Relaxed structures from a DFT study of octafluorocyclobutane adsorbed on Ru(0001), with a full layer of H in fcc hollows

They can include metastable forms and reference structures, such as a clean host or a free molecule. Learned potentials proposed many of the starting structures, and made any amorphous part.

A slab (C4F8H16Ru64), relaxed in r2SCAN+rVV10 with the first 32 atoms held:
92
Lattice="10.788 0 0 -5.394 9.3427 0 0 0 28" pbc="T T F"
Ru 0 1.557 5
Ru 2.697 1.557 5
Ru 5.394 1.557 5
Ru 8.091 1.557 5
Ru -1.349 3.893 5
Ru 1.349 3.893 5
Ru 4.045 3.893 5
Ru 6.743 3.893 5
Ru -2.697 6.229 5
Ru 0 6.229 5
Ru 2.697 6.229 5
Ru 5.394 6.229 5
Ru -4.045 8.564 5
Ru -1.349 8.564 5
Ru 1.349 8.564 5
Ru 4.045 8.564 5
Ru 1.349 0.779 7.126
Ru 4.045 0.779 7.126
Ru 6.743 0.779 7.126
Ru 9.44 0.779 7.126
Ru 0 3.114 7.126
Ru 2.697 3.114 7.126
Ru 5.394 3.114 7.126
Ru 8.091 3.114 7.126
Ru -1.349 5.45 7.126
Ru 1.349 5.45 7.126
Ru 4.045 5.45 7.126
Ru 6.743 5.45 7.126
Ru -2.697 7.786 7.126
Ru 0 7.786 7.126
Ru 2.697 7.786 7.126
Ru 5.394 7.786 7.126
Ru 0.005 1.555 9.232
Ru 2.702 1.555 9.233
Ru 5.399 1.554 9.232
Ru 8.096 1.555 9.232
Ru -1.343 3.89 9.233
Ru 1.354 3.89 9.232
Ru 4.051 3.89 9.232
Ru 6.747 3.89 9.232
Ru -2.692 6.226 9.233
Ru 0.005 6.226 9.233
Ru 2.702 6.226 9.232
Ru 5.399 6.225 9.232
Ru -4.04 8.562 9.231
Ru -1.343 8.562 9.232
Ru 1.353 8.562 9.232
Ru 4.051 8.562 9.232
Ru 1.357 0.775 11.336
Ru 4.053 0.774 11.338
Ru 6.751 0.774 11.338
Ru 9.447 0.775 11.336
Ru 0.008 3.11 11.338
Ru 2.705 3.11 11.338
Ru 5.401 3.111 11.338
Ru 8.099 3.11 11.338
Ru -1.341 5.446 11.338
Ru 1.357 5.446 11.338
Ru 4.053 5.445 11.336
Ru 6.75 5.446 11.337
Ru -2.689 7.782 11.337
Ru 0.008 7.782 11.338
Ru 2.704 7.782 11.335
Ru 5.402 7.781 11.334
H -1.338 2.332 12.373
H 1.358 2.329 12.375
H 4.056 2.33 12.374
H 6.753 2.329 12.374
H -2.688 4.666 12.374
H 0.011 4.666 12.374
H 2.708 4.668 12.376
H 5.405 4.665 12.373
H -4.034 7 12.37
H -1.339 7.002 12.374
H 1.355 6.999 12.372
H 4.062 7.001 12.362
H -5.385 9.337 12.363
H -2.687 9.336 12.373
H 0.011 9.337 12.375
H 2.705 9.341 12.371
F 2.901 7.612 14.824
F -4.351 8.547 14.806
F 9.57 0.601 14.939
F 5.165 6.215 14.91
C 3.601 7.788 15.95
C 5.753 8.358 15.94
C 4.962 6.997 15.973
C 4.392 9.148 15.99
F 2.823 7.573 17.011
F -4.243 8.559 16.994
F 9.611 0.485 17.127
F 5.151 6.303 17.099

A slab (C4F8H16Ru64), relaxed in r2SCAN+rVV10 with the first 32 atoms held:
92
Lattice="10.788 0 0 -5.394 9.3427 0 0 0 28" pbc="T T F"
Ru 0 1.557 5
Ru 2.697 1.557 5
Ru 5.394 1.557 5
Ru 8.091 1.557 5
Ru -1.349 3.893 5
Ru 1.349 3.893 5
Ru 4.045 3.893 5
Ru 6.743 3.893 5
Ru -2.697 6.229 5
Ru 0 6.229 5
Ru 2.697 6.229 5
Ru 5.394 6.229 5
Ru -4.045 8.564 5
Ru -1.349 8.564 5
Ru 1.349 8.564 5
Ru 4.045 8.564 5
Ru 1.349 0.779 7.126
Ru 4.045 0.779 7.126
Ru 6.743 0.779 7.126
Ru 9.44 0.779 7.126
Ru 0 3.114 7.126
Ru 2.697 3.114 7.126
Ru 5.394 3.114 7.126
Ru 8.091 3.114 7.126
Ru -1.349 5.45 7.126
Ru 1.349 5.45 7.126
Ru 4.045 5.45 7.126
Ru 6.743 5.45 7.126
Ru -2.697 7.786 7.126
Ru 0 7.786 7.126
Ru 2.697 7.786 7.126
Ru 5.394 7.786 7.126
Ru 0.005 1.555 9.232
Ru 2.703 1.555 9.232
Ru 5.399 1.555 9.232
Ru 8.096 1.555 9.233
Ru -1.344 3.89 9.232
Ru 1.354 3.89 9.233
Ru 4.051 3.89 9.232
Ru 6.748 3.89 9.233
Ru -2.692 6.226 9.232
Ru 0.005 6.226 9.233
Ru 2.702 6.226 9.233
Ru 5.399 6.225 9.231
Ru -4.04 8.562 9.232
Ru -1.343 8.562 9.232
Ru 1.353 8.562 9.232
Ru 4.05 8.562 9.232
Ru 1.356 0.774 11.334
Ru 4.053 0.775 11.338
Ru 6.751 0.774 11.338
Ru 9.447 0.775 11.336
Ru 0.007 3.11 11.338
Ru 2.705 3.11 11.337
Ru 5.402 3.111 11.338
Ru 8.099 3.11 11.338
Ru -1.341 5.446 11.338
Ru 1.356 5.446 11.338
Ru 4.053 5.446 11.337
Ru 6.75 5.445 11.337
Ru -2.689 7.782 11.335
Ru 0.007 7.782 11.338
Ru 2.705 7.782 11.338
Ru 5.402 7.782 11.334
H -1.336 2.329 12.376
H 1.358 2.337 12.367
H 4.054 2.329 12.375
H 6.753 2.33 12.374
H -2.688 4.668 12.375
H 0.01 4.665 12.373
H 2.708 4.666 12.374
H 5.404 4.668 12.375
H -4.034 7 12.363
H -1.336 7 12.373
H 1.359 7.002 12.374
H 4.052 7.002 12.37
H -5.384 9.332 12.364
H -2.682 9.339 12.367
H 0.009 9.337 12.375
H 2.706 9.336 12.373
F 1.314 0.941 14.791
F 5.55 6.823 14.819
F -2.825 7.939 14.907
F 4.296 9.166 14.941
C 1.1 0.271 15.929
C 5.789 7.503 15.946
C -3.591 8.205 15.968
C 5.087 8.912 15.988
F 1.371 1.049 16.977
F 5.542 6.734 17.007
F -2.909 7.987 17.095
F 4.43 9.141 17.128

A slab (C4F8H16Ru64), relaxed in r2SCAN+rVV10 with the first 32 atoms held:
92
Lattice="10.788 0 0 -5.394 9.3427 0 0 0 28" pbc="T T F"
Ru 0 1.557 5
Ru 2.697 1.557 5
Ru 5.394 1.557 5
Ru 8.091 1.557 5
Ru -1.349 3.893 5
Ru 1.349 3.893 5
Ru 4.045 3.893 5
Ru 6.743 3.893 5
Ru -2.697 6.229 5
Ru 0 6.229 5
Ru 2.697 6.229 5
Ru 5.394 6.229 5
Ru -4.045 8.564 5
Ru -1.349 8.564 5
Ru 1.349 8.564 5
Ru 4.045 8.564 5
Ru 1.349 0.779 7.126
Ru 4.045 0.779 7.126
Ru 6.743 0.779 7.126
Ru 9.44 0.779 7.126
Ru 0 3.114 7.126
Ru 2.697 3.114 7.126
Ru 5.394 3.114 7.126
Ru 8.091 3.114 7.126
Ru -1.349 5.45 7.126
Ru 1.349 5.45 7.126
Ru 4.045 5.45 7.126
Ru 6.743 5.45 7.126
Ru -2.697 7.786 7.126
Ru 0 7.786 7.126
Ru 2.697 7.786 7.126
Ru 5.394 7.786 7.126
Ru 0.005 1.554 9.232
Ru 2.703 1.555 9.232
Ru 5.399 1.554 9.232
Ru 8.096 1.555 9.233
Ru -1.344 3.89 9.232
Ru 1.354 3.89 9.232
Ru 4.051 3.891 9.232
Ru 6.747 3.89 9.232
Ru -2.692 6.225 9.232
Ru 0.005 6.226 9.233
Ru 2.702 6.226 9.233
Ru 5.399 6.226 9.233
Ru -4.04 8.561 9.232
Ru -1.343 8.562 9.232
Ru 1.354 8.562 9.233
Ru 4.05 8.561 9.232
Ru 1.356 0.774 11.335
Ru 4.053 0.774 11.338
Ru 6.75 0.774 11.338
Ru 9.447 0.775 11.336
Ru 0.008 3.111 11.334
Ru 2.705 3.11 11.337
Ru 5.401 3.11 11.338
Ru 8.099 3.11 11.338
Ru -1.341 5.445 11.338
Ru 1.356 5.445 11.338
Ru 4.053 5.446 11.338
Ru 6.75 5.446 11.338
Ru -2.689 7.781 11.336
Ru 0.007 7.781 11.338
Ru 2.705 7.782 11.338
Ru 5.401 7.781 11.336
H -1.344 2.329 12.368
H 1.362 2.327 12.364
H 4.055 2.329 12.374
H 6.753 2.33 12.374
H -2.687 4.665 12.375
H 0.01 4.667 12.374
H 2.706 4.665 12.375
H 5.405 4.666 12.374
H -4.035 6.998 12.37
H -1.339 7.001 12.374
H 1.359 7.001 12.373
H 4.056 7.003 12.376
H -5.38 9.342 12.364
H -2.686 9.337 12.369
H 0.01 9.338 12.374
H 2.705 9.335 12.372
F 0.017 2.57 14.802
F -4.16 8.479 14.795
F 9.589 0.207 14.924
F 2.45 1.499 14.923
C 0.255 1.901 15.935
C -4.396 9.146 15.931
C 10.366 0.48 15.975
C 1.675 1.223 15.975
F -0.018 2.671 16.989
F -4.122 8.372 16.982
F 9.704 0.243 17.111
F 2.339 1.456 17.11

A slab (C4F8H16Ru64), relaxed in r2SCAN+rVV10 with the first 32 atoms held:
92
Lattice="10.788 0 0 -5.394 9.3427 0 0 0 28" pbc="T T F"
Ru 0 1.557 5
Ru 2.697 1.557 5
Ru 5.394 1.557 5
Ru 8.091 1.557 5
Ru -1.349 3.893 5
Ru 1.349 3.893 5
Ru 4.045 3.893 5
Ru 6.743 3.893 5
Ru -2.697 6.229 5
Ru 0 6.229 5
Ru 2.697 6.229 5
Ru 5.394 6.229 5
Ru -4.045 8.564 5
Ru -1.349 8.564 5
Ru 1.349 8.564 5
Ru 4.045 8.564 5
Ru 1.349 0.779 7.126
Ru 4.045 0.779 7.126
Ru 6.743 0.779 7.126
Ru 9.44 0.779 7.126
Ru 0 3.114 7.126
Ru 2.697 3.114 7.126
Ru 5.394 3.114 7.126
Ru 8.091 3.114 7.126
Ru -1.349 5.45 7.126
Ru 1.349 5.45 7.126
Ru 4.045 5.45 7.126
Ru 6.743 5.45 7.126
Ru -2.697 7.786 7.126
Ru 0 7.786 7.126
Ru 2.697 7.786 7.126
Ru 5.394 7.786 7.126
Ru 0.005 1.555 9.231
Ru 2.702 1.554 9.232
Ru 5.399 1.554 9.232
Ru 8.096 1.555 9.232
Ru -1.344 3.89 9.232
Ru 1.354 3.89 9.232
Ru 4.051 3.89 9.232
Ru 6.748 3.89 9.232
Ru -2.692 6.226 9.233
Ru 0.005 6.226 9.232
Ru 2.702 6.226 9.233
Ru 5.399 6.225 9.232
Ru -4.041 8.561 9.231
Ru -1.343 8.561 9.232
Ru 1.354 8.561 9.233
Ru 4.051 8.562 9.232
Ru 1.356 0.774 11.334
Ru 4.053 0.775 11.335
Ru 6.75 0.774 11.338
Ru 9.447 0.774 11.337
Ru 0.007 3.111 11.336
Ru 2.705 3.11 11.335
Ru 5.401 3.11 11.338
Ru 8.099 3.11 11.338
Ru -1.341 5.446 11.338
Ru 1.356 5.445 11.338
Ru 4.053 5.445 11.338
Ru 6.75 5.446 11.338
Ru -2.689 7.78 11.336
Ru 0.007 7.782 11.338
Ru 2.705 7.782 11.338
Ru 5.402 7.781 11.337
H -1.338 2.329 12.373
H 1.357 2.327 12.363
H 4.06 2.332 12.369
H 6.752 2.33 12.374
H -2.687 4.666 12.374
H 0.011 4.664 12.375
H 2.707 4.669 12.373
H 5.404 4.665 12.374
H -4.036 7 12.372
H -1.338 7.003 12.375
H 1.358 7.001 12.373
H 4.057 7.001 12.374
H -5.384 9.336 12.37
H -2.691 9.339 12.362
H 0.013 9.334 12.372
H 2.708 9.338 12.374
F -3.797 8.614 14.848
F 3.916 0.576 14.856
F 0.292 1.587 14.854
F 2.609 2.893 14.859
C 1.803 0.007 15.945
C 3.174 0.78 15.95
C 1.03 1.378 15.948
C 2.401 2.151 15.952
F 3.906 0.572 17.046
F 0.295 1.58 17.044
F 2.605 2.883 17.049
F -3.798 8.611 17.038

A slab (C4F8H16Ru64), relaxed in rev-vdW-DF2 with the first 32 atoms held:
92
Lattice="10.8452 0 0 -5.4226 9.3922 0 0 0 28.1484" pbc="T T F"
Ru 0 1.565 5.027
Ru 2.711 1.565 5.027
Ru 5.423 1.565 5.027
Ru 8.134 1.565 5.027
Ru -1.356 3.914 5.027
Ru 1.356 3.914 5.027
Ru 4.066 3.914 5.027
Ru 6.779 3.914 5.027
Ru -2.711 6.262 5.027
Ru 0 6.262 5.027
Ru 2.711 6.262 5.027
Ru 5.423 6.262 5.027
Ru -4.066 8.609 5.027
Ru -1.356 8.609 5.027
Ru 1.356 8.609 5.027
Ru 4.066 8.609 5.027
Ru 1.356 0.783 7.164
Ru 4.066 0.783 7.164
Ru 6.779 0.783 7.164
Ru 9.49 0.783 7.164
Ru 0 3.131 7.164
Ru 2.711 3.131 7.164
Ru 5.423 3.131 7.164
Ru 8.134 3.131 7.164
Ru -1.356 5.479 7.164
Ru 1.356 5.479 7.164
Ru 4.066 5.479 7.164
Ru 6.779 5.479 7.164
Ru -2.711 7.827 7.164
Ru 0 7.827 7.164
Ru 2.711 7.827 7.164
Ru 5.423 7.827 7.164
Ru 0.005 1.563 9.28
Ru 2.716 1.563 9.28
Ru 5.428 1.563 9.281
Ru 8.139 1.563 9.281
Ru -1.351 3.911 9.281
Ru 1.361 3.911 9.28
Ru 4.072 3.911 9.281
Ru 6.783 3.911 9.28
Ru -2.706 6.259 9.281
Ru 0.005 6.259 9.281
Ru 2.716 6.259 9.281
Ru 5.428 6.258 9.28
Ru -4.062 8.606 9.28
Ru -1.351 8.607 9.28
Ru 1.361 8.607 9.281
Ru 4.072 8.607 9.281
Ru 1.363 0.779 11.393
Ru 4.074 0.779 11.394
Ru 6.785 0.779 11.396
Ru 9.497 0.779 11.396
Ru 0.007 3.127 11.395
Ru 2.719 3.127 11.394
Ru 5.429 3.127 11.396
Ru 8.141 3.127 11.396
Ru -1.349 5.475 11.396
Ru 1.362 5.474 11.396
Ru 4.074 5.475 11.396
Ru 6.785 5.475 11.396
Ru -2.704 7.823 11.395
Ru 0.006 7.823 11.396
Ru 2.718 7.823 11.396
Ru 5.429 7.823 11.396
H -1.346 2.342 12.44
H 1.364 2.34 12.434
H 4.078 2.344 12.438
H 6.787 2.343 12.442
H -2.702 4.691 12.441
H 0.01 4.69 12.442
H 2.72 4.692 12.44
H 5.431 4.69 12.441
H -4.058 7.039 12.44
H -1.347 7.04 12.442
H 1.365 7.039 12.441
H 4.077 7.039 12.441
H -5.413 9.387 12.438
H -2.705 9.388 12.434
H 0.01 9.386 12.441
H 2.721 9.388 12.441
F 0.207 1.569 15.03
F -3.794 8.695 15.049
F 3.89 0.737 15.05
F 2.466 3.005 15.053
C 1.795 0.06 16.149
C 0.949 1.4 16.14
C 3.134 0.906 16.152
C 2.288 2.245 16.151
F 0.188 1.572 17.235
F 3.883 0.737 17.256
F 2.451 2.991 17.258
F -3.802 8.707 17.255

A slab (C4F8H16Ru64), relaxed in vdW-DF2 with the first 32 atoms held:
92
Lattice="11.1785 0 0 -5.5893 9.6809 0 0 0 29.0136" pbc="T T F"
Ru 0 1.613 5.181
Ru 2.795 1.613 5.181
Ru 5.589 1.613 5.181
Ru 8.384 1.613 5.181
Ru -1.398 4.034 5.181
Ru 1.398 4.034 5.181
Ru 4.191 4.034 5.181
Ru 6.987 4.034 5.181
Ru -2.795 6.455 5.181
Ru 0 6.455 5.181
Ru 2.795 6.455 5.181
Ru 5.589 6.455 5.181
Ru -4.191 8.874 5.181
Ru -1.398 8.874 5.181
Ru 1.398 8.874 5.181
Ru 4.191 8.874 5.181
Ru 1.398 0.807 7.384
Ru 4.191 0.807 7.384
Ru 6.987 0.807 7.384
Ru 9.782 0.807 7.384
Ru 0 3.227 7.384
Ru 2.795 3.227 7.384
Ru 5.589 3.227 7.384
Ru 8.384 3.227 7.384
Ru -1.398 5.647 7.384
Ru 1.398 5.647 7.384
Ru 4.191 5.647 7.384
Ru 6.987 5.647 7.384
Ru -2.795 8.068 7.384
Ru 0 8.068 7.384
Ru 2.795 8.068 7.384
Ru 5.589 8.068 7.384
Ru 0.005 1.611 9.565
Ru 2.8 1.611 9.565
Ru 5.595 1.611 9.566
Ru 8.389 1.611 9.566
Ru -1.392 4.031 9.566
Ru 1.403 4.031 9.566
Ru 4.198 4.031 9.566
Ru 6.992 4.031 9.566
Ru -2.789 6.451 9.566
Ru 0.005 6.451 9.566
Ru 2.8 6.451 9.567
Ru 5.595 6.451 9.566
Ru -4.186 8.87 9.565
Ru -1.392 8.871 9.566
Ru 1.403 8.871 9.567
Ru 4.198 8.871 9.566
Ru 1.404 0.803 11.742
Ru 4.199 0.804 11.744
Ru 6.993 0.803 11.748
Ru 9.788 0.803 11.747
Ru 0.006 3.224 11.745
Ru 2.802 3.224 11.744
Ru 5.595 3.223 11.748
Ru 8.391 3.223 11.748
Ru -1.391 5.644 11.748
Ru 1.404 5.643 11.748
Ru 4.199 5.643 11.747
Ru 6.993 5.644 11.748
Ru -2.788 8.063 11.746
Ru 0.006 8.064 11.748
Ru 2.801 8.064 11.747
Ru 5.596 8.064 11.747
H -1.391 2.416 12.769
H 1.404 2.413 12.759
H 4.2 2.418 12.766
H 6.992 2.417 12.77
H -2.788 4.837 12.77
H 0.008 4.836 12.771
H 2.801 4.839 12.769
H 5.595 4.836 12.77
H -4.186 7.259 12.77
H -1.392 7.259 12.771
H 1.403 7.257 12.769
H 4.199 7.257 12.77
H -5.584 9.678 12.767
H -2.791 9.679 12.76
H 0.007 9.677 12.77
H 2.802 9.678 12.77
F 3.941 0.807 15.4
F 0.266 1.878 15.383
F 2.639 3.178 15.394
F -4.022 9.189 15.384
C 1.782 0.261 16.501
C 3.179 1.026 16.509
C 1.017 1.657 16.5
C 2.413 2.422 16.506
F 3.923 0.806 17.629
F 0.262 1.874 17.612
F 2.627 3.173 17.622
F -4.031 9.188 17.613
